Relaxed point defects in Th2CBr3 (C2/m)

Each is one defect in a periodic cell, named by the atoms that it adds and removes. Nearby atoms may have rearranged, and its site needn't be the most stable one. Unless it was free, the lattice is the bulk crystal's, which may come from another functional.

One Th vacancy (Br24C8Th15, charge -4, atomic moments summing to 1.1 μB), loosely relaxed in r2SCAN+rVV10:
47
Lattice="8.4163 6.2317 0.1813 5.6245 -4.1545 -9.5965 -2.7918 6.2317 -9.7778" pbc="T T T"
Th 7.847 6.312 -17.129
Br 10.793 6.168 -17.023
C 7.764 8.352 -16.194
C 8.034 4.161 -15.973
Br 5.196 2.089 -15.585
Br 5.088 6.248 -15.65
Th 10.097 4.146 -14.841
Th 6.756 4.28 -13.984
Th 6.997 8.298 -14.034
Br 3.282 -0.026 -13.409
Br 3.289 4.175 -13.342
C 8.826 4.164 -12.846
C 8.786 8.36 -12.602
Br 6.041 2.085 -11.764
Th 0.697 4.108 -11.783
Th 9.03 2.088 -11.723
Br 6.045 6.248 -11.696
Th 9.077 6.306 -11.705
Br 6.065 10.405 -11.688
Br 2.931 8.216 -9.852
Br 3.022 0.111 -9.835
Br 11.42 2.067 -9.735
Br 3.022 4.134 -9.728
Br -0.168 6.253 -9.537
Br 8.287 -0.007 -9.417
Br 8.265 4.157 -9.42
Br 8.31 8.287 -9.276
Br 5.26 2.112 -7.514
Th 2.162 6.239 -7.478
Br 5.181 6.227 -7.474
Br 5.174 -2.036 -7.412
Th 2.23 2.025 -7.409
Th 10.644 4.105 -7.435
C 2.478 -0.075 -6.324
C 2.37 4.136 -6.343
Br 7.899 4.21 -5.874
Br 7.887 8.235 -5.84
Th 4.57 0.036 -5.24
Th 4.456 4.145 -5.231
Th 1.165 -0.052 -4.37
Th 1.082 4.075 -4.368
Br 6.128 2.123 -3.556
Br 6.079 6.218 -3.579
C 3.256 -0.057 -3.273
C 3.164 4.137 -3.234
Th 3.401 2.033 -2.155
Br 0.384 2.026 -2.09

One Th vacancy (Br24C8Th15, charge -2), relaxed in r2SCAN+rVV10:
47
Lattice="8.4163 6.2317 0.1813 5.6245 -4.1545 -9.5965 -2.7918 6.2317 -9.7778" pbc="T T T"
Th 7.842 6.314 -17.234
Br 10.785 6.169 -17.019
C 7.832 8.318 -16.197
C 8.032 4.228 -15.953
Br 5.091 6.278 -15.669
Br 5.2 2.107 -15.581
Th 10.101 4.177 -14.843
Th 7.056 8.313 -14.052
Th 6.713 4.303 -13.983
Br 3.285 -0.034 -13.397
Br 3.287 4.16 -13.332
C 8.803 4.232 -12.872
C 8.826 8.327 -12.61
Br 6.034 2.109 -11.806
Th 9.017 2.125 -11.712
Th 0.706 4.081 -11.747
Br 6.061 6.273 -11.698
Br 6.068 10.363 -11.703
Th 9.105 6.306 -11.613
Br 2.964 8.204 -9.864
Br 3.068 0.119 -9.818
Br 11.427 2.087 -9.772
Br 3.036 4.138 -9.71
Br -0.172 6.258 -9.53
Br 8.252 0.007 -9.445
Br 8.247 4.135 -9.405
Br 8.269 8.29 -9.257
Th 2.202 2.022 -7.487
Th 10.656 4.081 -7.462
Th 2.153 6.268 -7.489
Br 5.178 -2.058 -7.402
Br 5.195 2.093 -7.4
Br 5.171 6.236 -7.43
C 2.37 4.141 -6.355
C 2.477 -0.086 -6.335
Br 7.895 4.168 -5.864
Br 7.976 8.226 -5.804
Th 4.567 -0.048 -5.227
Th 4.43 4.168 -5.212
Th 1.179 -0.13 -4.376
Th 1.071 4.132 -4.369
Br 6.044 2.103 -3.58
Br 6.048 6.231 -3.603
C 3.24 -0.08 -3.256
C 3.14 4.151 -3.222
Br 0.427 2.011 -2.181
Th 3.416 2.029 -2.095

One C vacancy (Br24C7Th16, charge +2), loosely relaxed in r2SCAN+rVV10:
47
Lattice="8.4163 6.2317 0.1813 5.6245 -4.1545 -9.5965 -2.7918 6.2317 -9.7778" pbc="T T T"
Th 7.797 6.217 -17.198
Br 10.798 6.25 -16.99
C 8.06 4.195 -15.965
C 8.038 8.305 -15.966
Br 5.159 2.095 -15.616
Br 5.186 6.223 -15.597
Th 10.123 4.148 -14.823
Th 10.078 8.317 -14.848
Th 6.79 4.138 -13.97
Th 6.774 8.301 -13.992
Br 3.244 0.06 -13.352
Br 3.248 4.11 -13.34
C 8.855 4.168 -12.788
Br 6.057 2.077 -11.782
Th 0.676 4.275 -11.791
Br 6.105 6.262 -11.791
Br 6.106 10.344 -11.8
Th 9.06 2.052 -11.632
Th 9.094 6.123 -11.614
Br 3.033 -0.041 -9.832
Br 3.025 4.194 -9.818
Br 3.003 8.315 -9.82
Br 11.424 2.071 -9.642
Br -0.2 6.22 -9.545
Br 8.211 -0.002 -9.369
Br 8.204 4.169 -9.37
Br 8.294 8.316 -9.444
Th 2.208 2.077 -7.556
Th 2.195 6.235 -7.546
Br 5.177 -2.085 -7.391
Br 5.202 2.069 -7.419
Th 10.591 4.164 -7.415
Br 5.198 6.24 -7.403
C 2.423 -0.033 -6.376
C 2.423 4.152 -6.397
Br 7.965 8.317 -5.861
Br 7.987 4.14 -5.833
Th 4.484 0.014 -5.223
Th 4.48 4.145 -5.226
Th 1.145 0.01 -4.381
Th 1.148 4.164 -4.385
Br 6.095 2.074 -3.575
Br 6.081 6.222 -3.575
C 3.212 -0.008 -3.194
C 3.203 4.155 -3.215
Br 0.424 2.08 -2.206
Th 3.431 2.1 -2.035

One C vacancy (Br24C7Th16, charge -2), relaxed in r2SCAN+rVV10:
47
Lattice="8.4163 6.2317 0.1813 5.6245 -4.1545 -9.5965 -2.7918 6.2317 -9.7778" pbc="T T T"
Th 7.843 6.263 -17.146
C 8.009 4.204 -15.961
C 8.166 8.314 -16.042
Br 5.161 2.097 -15.611
Br 5.166 6.338 -15.604
Th 1.877 2.062 -15.143
Th 10.081 4.229 -14.814
Th 6.738 4.26 -13.946
Th 7.058 8.315 -13.93
Br 3.358 -0.018 -13.329
Br 3.343 4.158 -13.328
C 8.814 4.24 -12.815
Th 0.611 4.021 -11.918
Br 6.036 2.102 -11.752
Th 9.021 6.369 -11.758
Th 9.041 2.136 -11.682
Br 5.993 6.268 -11.69
Br 6.004 10.354 -11.703
Br 2.966 0.025 -9.814
Br 2.946 4.13 -9.788
Br 2.981 8.289 -9.815
Br 11.415 2.088 -9.69
Br -0.164 6.218 -9.545
Br 8.264 0.012 -9.39
Br 8.248 4.162 -9.38
Br 8.245 8.301 -9.345
Br 5.248 10.319 -7.559
Br 5.227 -2.007 -7.524
Th 2.173 2.05 -7.516
Th 2.189 6.25 -7.507
Br 5.175 2.069 -7.407
Th 10.611 4.131 -7.379
Br 5.19 6.241 -7.423
C 2.392 -0.049 -6.362
C 2.397 4.156 -6.37
Br 7.935 4.08 -5.813
Br 7.971 8.285 -5.797
Th 4.469 -0.069 -5.2
Th 4.461 4.152 -5.207
Th 1.147 4.167 -4.351
Th 1.132 -0.106 -4.349
Br 6.025 2.056 -3.569
Br 6.073 6.242 -3.588
C 3.203 -0.08 -3.201
C 3.194 4.166 -3.186
Br 0.421 2.036 -2.171
Th 3.421 2.027 -2.072

One C vacancy (Br24C7Th16, charge -4), loosely relaxed in r2SCAN+rVV10:
47
Lattice="8.4163 6.2317 0.1813 5.6245 -4.1545 -9.5965 -2.7918 6.2317 -9.7778" pbc="T T T"
Th 7.844 6.25 -17.104
C 8.14 8.321 -16.015
C 8.018 4.192 -15.935
Br 5.091 2.099 -15.651
Br 5.159 6.308 -15.604
Th 1.871 2.063 -15.146
Th 10.118 4.16 -14.83
Th 6.737 4.184 -13.936
Th 7.007 8.344 -13.917
Br 3.352 -0.017 -13.328
Br 3.368 4.142 -13.335
C 8.827 4.236 -12.839
Th 0.601 4.023 -11.975
Th 9.024 2.12 -11.755
Th 9.017 6.374 -11.793
Br 6.002 6.24 -11.678
Br 5.99 10.373 -11.658
Br 6.008 -2.102 -11.627
Br 6.006 2.088 -11.634
Br 2.938 0.021 -9.804
Br 2.921 4.126 -9.781
Br 2.944 8.303 -9.792
Br 11.368 2.094 -9.658
Br -0.119 6.213 -9.564
Br 8.305 0.013 -9.392
Br 8.277 4.175 -9.394
Br 8.285 8.293 -9.373
Br 5.229 10.329 -7.586
Br 5.211 -2.001 -7.548
Br 5.229 2.068 -7.536
Br 5.226 6.227 -7.535
Th 2.208 2.064 -7.446
Th 2.212 6.234 -7.445
Th 10.604 4.149 -7.341
C 2.386 -0.037 -6.338
C 2.398 4.153 -6.337
Br 7.878 8.312 -5.858
Br 7.909 4.114 -5.826
Th 4.484 -0.008 -5.215
Th 4.491 4.145 -5.225
Th 1.111 -0.033 -4.333
Th 1.137 4.15 -4.336
Br 6.112 2.055 -3.53
Br 6.155 6.228 -3.54
C 3.207 -0.073 -3.234
C 3.209 4.156 -3.22
Th 3.405 2.031 -2.139

One C vacancy (Br24C7Th16, charge +1, atomic moments summing to 0.6 μB), loosely relaxed in r2SCAN+rVV10:
47
Lattice="8.4163 6.2317 0.1813 5.6245 -4.1545 -9.5965 -2.7918 6.2317 -9.7778" pbc="T T T"
Th 7.803 6.234 -17.198
Br 10.785 6.309 -16.915
C 8.068 4.199 -15.978
C 7.961 8.309 -15.992
Br 5.202 2.093 -15.609
Br 5.165 6.188 -15.635
Th 10.124 4.154 -14.819
Th 9.914 8.319 -14.66
Th 6.799 4.156 -13.978
Th 6.687 8.307 -14.031
Br 3.293 0.012 -13.375
Br 3.293 4.149 -13.351
C 8.86 4.185 -12.796
Br 6.064 2.081 -11.793
Th 0.687 4.197 -11.82
Br 6.102 6.26 -11.801
Br 6.1 10.357 -11.802
Th 9.062 2.071 -11.647
Th 9.108 6.194 -11.647
Br 3.043 -0.017 -9.827
Br 3.026 4.175 -9.811
Br 3.01 8.308 -9.829
Br 11.435 2.077 -9.656
Br -0.178 6.211 -9.551
Br 8.221 0.004 -9.385
Br 8.22 4.177 -9.388
Br 8.28 8.309 -9.432
Th 2.215 2.07 -7.557
Th 2.201 6.236 -7.544
Br 5.212 2.072 -7.406
Th 10.595 4.155 -7.42
Br 5.203 6.244 -7.412
Br 5.16 -2.149 -7.325
C 2.439 -0.038 -6.385
C 2.427 4.148 -6.4
Br 7.96 4.193 -5.857
Br 7.987 8.296 -5.857
Th 4.497 -0.003 -5.217
Th 4.477 4.156 -5.222
Th 1.172 -0.007 -4.383
Th 1.154 4.156 -4.387
Br 6.097 2.078 -3.581
Br 6.084 6.228 -3.576
C 3.23 -0.024 -3.195
C 3.207 4.153 -3.207
Br 0.431 2.068 -2.204
Th 3.433 2.08 -2.041

One C vacancy (Br24C7Th16, charge -1, atomic moments summing to 0.4 μB), loosely relaxed in r2SCAN+rVV10:
47
Lattice="8.4163 6.2317 0.1813 5.6245 -4.1545 -9.5965 -2.7918 6.2317 -9.7778" pbc="T T T"
Th 7.823 6.256 -17.177
C 8.169 8.31 -16.072
C 8.013 4.202 -15.966
Br 5.166 2.101 -15.605
Br 5.188 6.339 -15.593
Th 10.262 8.299 -14.948
Th 10.074 4.209 -14.807
Th 6.739 4.247 -13.953
Th 7.098 8.299 -13.939
Br 3.333 -0.003 -13.341
Br 3.323 4.156 -13.338
C 8.812 4.215 -12.81
Th 0.632 4.082 -11.873
Br 6.035 2.107 -11.774
Th 9.038 2.115 -11.665
Br 6.019 6.277 -11.721
Th 9.04 6.308 -11.713
Br 6.036 10.346 -11.744
Br 2.981 0.029 -9.822
Br 2.973 4.139 -9.792
Br 2.988 8.29 -9.819
Br 11.422 2.082 -9.701
Br -0.183 6.221 -9.535
Br 8.235 0.009 -9.384
Br 8.227 4.163 -9.375
Br 8.256 8.3 -9.356
Br 5.222 -2.007 -7.482
Th 2.176 2.056 -7.523
Th 2.186 6.246 -7.518
Br 5.225 10.323 -7.508
Br 5.177 2.07 -7.389
Th 10.608 4.135 -7.408
Br 5.188 6.239 -7.398
C 2.391 -0.048 -6.371
C 2.399 4.156 -6.375
Br 7.979 4.059 -5.801
Br 7.969 8.286 -5.805
Th 4.457 -0.043 -5.197
Th 4.458 4.149 -5.203
Th 1.125 -0.082 -4.36
Th 1.145 4.161 -4.358
Br 6.019 2.061 -3.568
Br 6.063 6.238 -3.594
C 3.192 -0.059 -3.2
C 3.187 4.161 -3.187
Br 0.409 2.042 -2.188
Th 3.415 2.04 -2.055

One Br vacancy (Br23C8Th16, charge +1), relaxed in r2SCAN+rVV10:
47
Lattice="8.4163 6.2317 0.1813 5.6245 -4.1545 -9.5965 -2.7918 6.2317 -9.7778" pbc="T T T"
Th 7.822 6.233 -17.179
Br 10.831 6.248 -17.02
C 8.049 4.178 -15.964
C 8.064 8.308 -15.949
Br 5.174 6.241 -15.637
Th 10.113 4.132 -14.831
Th 10.129 8.299 -14.815
Th 6.729 4.107 -14.02
Th 6.766 8.294 -13.966
Br 3.342 0.019 -13.366
Br 3.319 4.133 -13.369
C 8.808 4.147 -12.855
C 8.828 8.315 -12.836
Br 6.082 2.083 -11.757
Th 0.654 4.15 -11.781
Br 6.074 10.376 -11.768
Br 6.049 6.233 -11.741
Th 9.07 2.074 -11.632
Th 9.048 6.205 -11.645
Br 2.997 -0.019 -9.827
Br 2.998 4.125 -9.832
Br 2.972 8.333 -9.826
Br 11.435 2.085 -9.634
Br -0.194 6.219 -9.46
Br 8.233 0.024 -9.373
Br 8.255 4.149 -9.375
Br 8.238 8.302 -9.383
Th 2.185 2.079 -7.592
Th 2.177 6.23 -7.525
Br 5.21 6.229 -7.472
Br 5.204 -2.075 -7.407
Br 5.185 2.077 -7.428
Th 10.615 4.161 -7.384
C 2.406 4.118 -6.362
C 2.433 0.006 -6.342
Br 7.965 8.304 -5.859
Br 7.976 4.15 -5.848
Th 4.497 0.014 -5.208
Th 4.466 4.174 -5.227
Th 1.134 0.005 -4.361
Th 1.083 4.209 -4.417
Br 6.094 6.222 -3.557
Br 6.09 2.086 -3.549
C 3.164 4.156 -3.251
C 3.194 0.005 -3.228
Br 0.408 2.062 -2.144
Th 3.402 2.104 -2.019

One Br vacancy (Br23C8Th16, charge -1), loosely relaxed in r2SCAN+rVV10:
47
Lattice="8.4163 6.2317 0.1813 5.6245 -4.1545 -9.5965 -2.7918 6.2317 -9.7778" pbc="T T T"
Th 7.83 6.233 -17.15
Br 10.854 6.244 -17.028
C 8.025 4.184 -15.999
C 8.06 8.307 -15.989
Br 5.182 6.249 -15.614
Th 10.077 4.141 -14.829
Th 10.118 8.287 -14.814
Th 6.736 4.085 -14.023
Th 6.799 8.319 -13.973
Br 3.353 0.023 -13.389
Br 3.324 4.13 -13.401
C 8.814 4.139 -12.819
C 8.853 8.311 -12.799
Th 0.65 4.148 -11.824
Br 6.046 6.241 -11.751
Br 6.059 10.374 -11.757
Br 6.064 2.082 -11.746
Th 9.062 2.076 -11.659
Th 9.046 6.203 -11.686
Br 3 -0.018 -9.839
Br 2.992 4.13 -9.84
Br 2.96 8.328 -9.837
Br 11.436 2.082 -9.643
Br 8.236 0.022 -9.361
Br 8.262 4.157 -9.364
Br -0.21 6.214 -9.435
Br 8.245 8.299 -9.372
Th 2.199 2.076 -7.546
Th 2.153 6.234 -7.477
Br 5.199 6.231 -7.463
Br 5.22 -2.076 -7.391
Br 5.207 2.079 -7.439
Th 10.627 4.156 -7.349
C 2.427 -0.004 -6.383
C 2.382 4.125 -6.398
Br 7.972 4.148 -5.839
Br 7.975 8.287 -5.832
Th 4.483 0.042 -5.199
Th 4.432 4.16 -5.224
Th 1.167 -0.023 -4.369
Th 1.09 4.221 -4.419
Br 6.098 2.104 -3.56
Br 6.087 6.22 -3.574
C 3.217 0.002 -3.182
C 3.168 4.171 -3.213
Br 0.4 2.048 -2.152
Th 3.395 2.111 -2.066

One Br vacancy (Br23C8Th16, charge -3), loosely relaxed in r2SCAN+rVV10:
47
Lattice="8.4163 6.2317 0.1813 5.6245 -4.1545 -9.5965 -2.7918 6.2317 -9.7778" pbc="T T T"
Th 7.836 6.25 -17.102
Br 10.857 6.254 -17.08
C 8.018 4.187 -15.98
C 8.043 8.313 -15.963
Br 5.128 6.25 -15.65
Th 10.085 4.171 -14.84
Th 10.129 8.336 -14.825
Th 6.726 4.139 -13.993
Th 6.775 8.336 -13.959
Br 3.395 0.017 -13.383
Br 3.432 4.116 -13.356
C 8.828 4.152 -12.832
C 8.856 8.314 -12.827
Th 0.632 4.14 -11.885
Br 6.072 2.075 -11.738
Th 9.062 2.084 -11.688
Br 6.026 6.247 -11.661
Th 9.037 6.228 -11.726
Br 6.02 10.381 -11.629
Br 2.982 -0.005 -9.833
Br 2.966 4.139 -9.823
Br 2.939 8.332 -9.824
Br 11.418 2.069 -9.643
Br -0.182 6.232 -9.453
Br 8.253 0.016 -9.38
Br 8.295 4.146 -9.389
Br 8.266 8.295 -9.373
Br 5.272 -2.078 -7.533
Th 2.198 2.059 -7.513
Br 5.207 2.07 -7.487
Th 2.157 6.233 -7.453
Br 5.188 6.246 -7.471
Th 10.65 4.158 -7.28
C 2.413 -0.004 -6.357
C 2.389 4.122 -6.385
Br 7.86 4.153 -5.886
Br 7.94 8.307 -5.839
Th 4.501 -0.025 -5.213
Th 4.456 4.135 -5.236
Th 1.147 -0.065 -4.36
Th 1.102 4.198 -4.402
Br 6.087 6.226 -3.581
Br 6.121 2.086 -3.545
C 3.217 -0.012 -3.209
C 3.19 4.16 -3.222
Br 0.392 2.042 -2.104
Th 3.39 2.083 -2.107

One Br vacancy (Br23C8Th16, charge +2, atomic moments summing to 0.4 μB), relaxed in r2SCAN+rVV10:
47
Lattice="8.4163 6.2317 0.1813 5.6245 -4.1545 -9.5965 -2.7918 6.2317 -9.7778" pbc="T T T"
Th 7.81 6.228 -17.182
Br 10.829 6.27 -17.007
C 8.065 4.153 -15.957
C 8.024 8.301 -15.949
Br 5.165 6.212 -15.639
Th 10.144 4.162 -14.839
Th 10.08 8.32 -14.814
Th 6.751 4.124 -13.999
Th 6.719 8.284 -13.963
Br 3.335 0.06 -13.39
Br 3.329 4.098 -13.381
C 8.822 4.125 -12.864
C 8.792 8.309 -12.832
Br 6.083 2.074 -11.765
Th 0.639 4.146 -11.778
Br 6.048 6.219 -11.752
Br 6.069 10.386 -11.779
Th 9.081 2.076 -11.598
Th 9.043 6.213 -11.639
Br 2.997 -0.02 -9.834
Br 3.003 4.133 -9.839
Br 2.987 8.331 -9.832
Br 11.435 2.083 -9.624
Br 8.23 0.017 -9.375
Br 8.239 4.155 -9.376
Br -0.189 6.238 -9.434
Br 8.243 8.292 -9.385
Th 2.192 2.078 -7.589
Th 2.212 6.231 -7.567
Br 5.214 6.233 -7.454
Br 5.194 -2.086 -7.411
Br 5.188 2.066 -7.416
Th 10.594 4.162 -7.391
C 2.434 4.145 -6.362
C 2.428 0.006 -6.344
Br 7.959 8.315 -5.868
Br 7.969 4.16 -5.841
Th 4.492 -0.017 -5.204
Th 4.513 4.158 -5.236
Th 1.119 0.025 -4.363
Th 1.118 4.169 -4.399
Br 6.074 2.074 -3.558
Br 6.092 6.235 -3.558
C 3.19 4.187 -3.257
C 3.186 0.004 -3.219
Br 0.419 2.074 -2.139
Th 3.409 2.099 -2.02

One interstitial Th atom (Br24C8Th17, charge +2), relaxed in r2SCAN+rVV10:
49
Lattice="8.4163 6.2317 0.1813 5.6245 -4.1545 -9.5965 -2.7918 6.2317 -9.7778" pbc="T T T"
Th 7.779 6.296 -17.161
Br 10.851 6.298 -16.985
C 8.169 4.333 -15.876
C 8.065 8.27 -15.867
Br 5.168 2.334 -15.597
Br 5.182 6.23 -15.584
Th 10.209 4.164 -14.771
Th 10.105 8.336 -14.7
Th 6.843 4.212 -13.924
Th 6.745 8.288 -13.885
Br 3.365 0.038 -13.318
Br 3.294 4.138 -13.186
C 8.905 4.166 -12.81
C 8.812 8.252 -12.745
Br 6.09 2.135 -11.753
Th 0.581 4.144 -11.736
Br 6.107 6.192 -11.703
Br 6.035 10.355 -11.656
Th 9.091 2.045 -11.621
Th 9.154 6.183 -11.541
Br 3.098 8.477 -9.856
Br 3.159 -0.149 -9.801
Br 2.71 4.136 -9.674
Br 11.477 2.058 -9.632
Br -0.171 6.642 -9.48
Br 8.223 0.066 -9.381
Br 8.28 4.071 -9.362
Br 8.253 7.895 -9.229
Th -0.113 4.171 -7.843
Th 2.323 6.49 -7.596
Th 2.334 1.84 -7.538
Br 5.286 2.064 -7.384
Th 10.63 4.086 -7.353
Br 5.275 6.227 -7.438
Br 5.219 -2.12 -7.336
C 2.08 4.182 -6.502
C 2.516 -0.174 -6.267
Br 8.019 4.109 -5.828
Br 7.969 8.104 -5.789
Th 4.235 4.168 -5.33
Th 4.563 -0.049 -5.135
Th 0.949 4.186 -4.369
Th 1.186 -0.089 -4.326
Br 6.049 2.174 -3.617
Br 6.043 6.105 -3.604
C 3.081 4.196 -3.282
C 3.222 -0.004 -3.171
Br 0.439 2.053 -2.211
Th 3.45 2.14 -2.077

One interstitial C atom (Br24C9Th16, charge -2), relaxed in r2SCAN+rVV10:
49
Lattice="8.4163 6.2317 0.1813 5.6245 -4.1545 -9.5965 -2.7918 6.2317 -9.7778" pbc="T T T"
Th 7.791 6.23 -17.141
Br 10.802 6.234 -17.021
C 8.014 4.166 -15.992
C 8.03 8.289 -15.99
Br 5.141 2.069 -15.607
Br 5.163 6.232 -15.606
Th 10.066 4.135 -14.825
Th 10.08 8.328 -14.825
Th 6.753 4.14 -13.988
Th 6.768 8.329 -13.987
Br 3.253 0.005 -13.385
Br 3.276 4.162 -13.388
C 8.802 4.173 -12.822
C 8.82 8.296 -12.82
Br 6.033 2.073 -11.788
Th 0.647 4.111 -11.769
Br 6.029 6.233 -11.792
Br 6.049 10.38 -11.771
Th 9.04 6.232 -11.67
Th 9.053 2.118 -11.603
Br 2.973 -0.029 -9.872
Br 2.963 8.367 -9.873
Br 3.02 4.143 -9.843
Br 11.466 2.038 -9.665
Br -0.227 6.24 -9.551
Br 8.16 4.199 -9.366
Br 8.231 0.031 -9.341
Br 8.249 8.254 -9.341
Th 2.147 6.274 -7.627
Br 5.22 2.078 -7.493
Br 5.18 -2.07 -7.428
Th 2.195 2.077 -7.394
Th 10.573 4.114 -7.43
Br 5.164 6.236 -7.444
C 2.353 -0.132 -6.513
C 2.34 4.287 -6.514
Br 7.845 8.302 -5.862
Br 7.95 4.164 -5.84
Th 4.362 0.079 -5.202
Th 4.357 4.089 -5.208
C 2.77 2.076 -4.801
Th 1.224 0.074 -4.409
Th 1.218 4.065 -4.414
Br 6.146 2.082 -3.58
Br 6.052 6.227 -3.597
C 3.246 -0.133 -3.104
C 3.233 4.287 -3.107
Th 3.384 2.079 -2.222
Br 0.356 2.074 -2.116

One interstitial C atom (Br24C9Th16, charge -4, atomic moments summing to 1.1 μB), relaxed in r2SCAN+rVV10:
49
Lattice="8.4163 6.2317 0.1813 5.6245 -4.1545 -9.5965 -2.7918 6.2317 -9.7778" pbc="T T T"
Th 7.857 6.22 -17.029
C 8.036 4.131 -15.955
C 8.024 8.317 -15.946
Br 5.093 6.24 -15.658
Br 4.917 2.341 -15.634
Th 10.133 4.131 -14.854
Th 10.13 8.314 -14.846
Th 6.752 4.149 -13.997
Th 6.736 8.336 -13.965
Br 3.351 -0.015 -13.36
Br 3.271 4.241 -13.302
C 8.827 4.084 -12.85
C 8.833 8.318 -12.848
Th 0.56 4.174 -11.925
Th 9.032 6.212 -11.784
Th 9.025 2.035 -11.679
Br 6.002 2.061 -11.742
Br 6.018 6.205 -11.688
Br 5.957 10.378 -11.669
Br 2.919 -0.031 -9.855
Br 2.975 4.134 -9.886
Br 2.935 8.345 -9.829
Br 11.354 2.068 -9.592
Br -0.227 6.276 -9.63
Br 8.204 8.268 -9.476
Br 8.262 0.005 -9.375
Br 8.255 4.148 -9.398
Br 5.167 -2.03 -7.576
Th 2.119 2.121 -7.592
Th 2.135 6.184 -7.591
Br 5.178 6.261 -7.566
Br 5.203 2.005 -7.53
Br 5.25 10.385 -7.526
Th 10.588 4.162 -7.273
C 1.245 4.155 -6.866
C 2.369 0.012 -6.359
C 2.67 4.15 -6.398
Br 7.845 4.127 -5.899
Br 7.721 8.052 -5.87
Th 4.44 0.018 -5.258
Th 4.549 4.142 -5.253
Th 1.107 4.161 -4.539
Th 1.069 -0.032 -4.388
Br 6.158 2.02 -3.503
Br 6.126 6.205 -3.433
C 3.162 0.049 -3.262
C 3.207 4.156 -3.249
Br 0.385 2.114 -2.142
Th 3.389 2.109 -2.111

One interstitial Br atom (Br25C8Th16, charge +1), relaxed in r2SCAN+rVV10:
49
Lattice="8.4163 6.2317 0.1813 5.6245 -4.1545 -9.5965 -2.7918 6.2317 -9.7778" pbc="T T T"
Th 7.777 6.245 -17.155
Br 10.755 6.266 -16.969
C 8.023 4.131 -15.974
C 8.028 8.332 -15.927
Br 5.158 6.257 -15.619
Br 5.133 2.094 -15.543
Th 10.094 4.143 -14.863
Th 10.084 8.327 -14.78
Th 6.752 4.168 -13.982
Th 6.759 8.329 -13.921
Br 3.256 -0.007 -13.35
Br 3.255 4.194 -13.361
C 8.824 4.128 -12.87
C 8.821 8.337 -12.745
Br 6.084 2.088 -11.803
Br 6.045 6.199 -11.807
Th 0.674 4.183 -11.745
Br 6.088 10.402 -11.697
Th 9.132 2.084 -11.632
Th 9.075 6.175 -11.605
Br 3.205 4.152 -9.899
Br 3.057 -0.037 -9.826
Br 3.077 8.367 -9.826
Br 11.485 2.096 -9.609
Br 8.267 0.271 -9.391
Br 8.274 3.89 -9.392
Br -0.304 7.291 -9.249
Br 8.129 7.232 -9.051
Br 0.016 4.15 -8.748
Th 2.089 6.201 -7.65
Th 2.09 2.119 -7.634
Br 5.139 2.076 -7.423
Th 10.572 4.193 -7.366
Br 5.121 6.223 -7.436
Br 5.143 -2.033 -7.345
C 2.389 0.047 -6.322
C 2.416 4.16 -6.341
Br 7.958 4.178 -5.832
Br 7.947 8.319 -5.752
Th 4.486 4.162 -5.265
Th 4.449 0.047 -5.199
Th 1.136 4.181 -4.368
Th 1.128 0.013 -4.321
Br 6.091 2.107 -3.573
Br 6.104 6.226 -3.581
C 3.211 4.181 -3.277
C 3.196 0.045 -3.163
Br 0.438 2.147 -2.194
Th 3.475 2.161 -1.98

One interstitial Br atom (Br25C8Th16, charge -1), relaxed in r2SCAN+rVV10:
49
Lattice="8.4163 6.2317 0.1813 5.6245 -4.1545 -9.5965 -2.7918 6.2317 -9.7778" pbc="T T T"
Th 7.782 6.232 -17.147
Br 10.769 6.252 -16.973
C 8.022 4.141 -16.017
C 8.018 8.312 -15.969
Br 5.165 6.235 -15.611
Br 5.143 2.067 -15.531
Th 10.078 4.126 -14.86
Th 10.066 8.315 -14.784
Th 6.787 4.138 -13.995
Th 6.784 8.306 -13.937
Br 3.267 -0.017 -13.371
Br 3.264 4.178 -13.382
C 8.843 4.139 -12.835
C 8.839 8.311 -12.722
Br 6.08 2.077 -11.808
Th 0.682 4.154 -11.781
Br 6.047 6.18 -11.821
Th 9.131 2.076 -11.683
Br 6.081 10.375 -11.715
Th 9.085 6.171 -11.632
Br 3.219 4.126 -9.903
Br 3.072 -0.057 -9.836
Br 3.079 8.348 -9.846
Br 11.501 2.089 -9.635
Br 8.273 0.285 -9.395
Br 8.278 3.874 -9.389
Br -0.284 7.331 -9.207
Br 8.131 7.216 -9.047
Br 0.031 4.152 -8.774
Th 2.107 2.094 -7.588
Th 2.111 6.19 -7.598
Br 5.156 2.049 -7.416
Br 5.142 6.202 -7.425
Br 5.15 -2.044 -7.344
Th 10.575 4.169 -7.346
C 2.373 0.009 -6.365
C 2.415 4.141 -6.386
Br 7.958 4.152 -5.821
Br 7.955 8.305 -5.743
Th 4.47 4.142 -5.257
Th 4.423 0.033 -5.191
Th 1.175 4.163 -4.372
Th 1.151 -0.004 -4.328
Br 6.093 2.084 -3.59
Br 6.112 6.216 -3.607
C 3.233 4.163 -3.227
C 3.21 0.006 -3.118
Br 0.43 2.125 -2.198
Th 3.465 2.131 -2.022
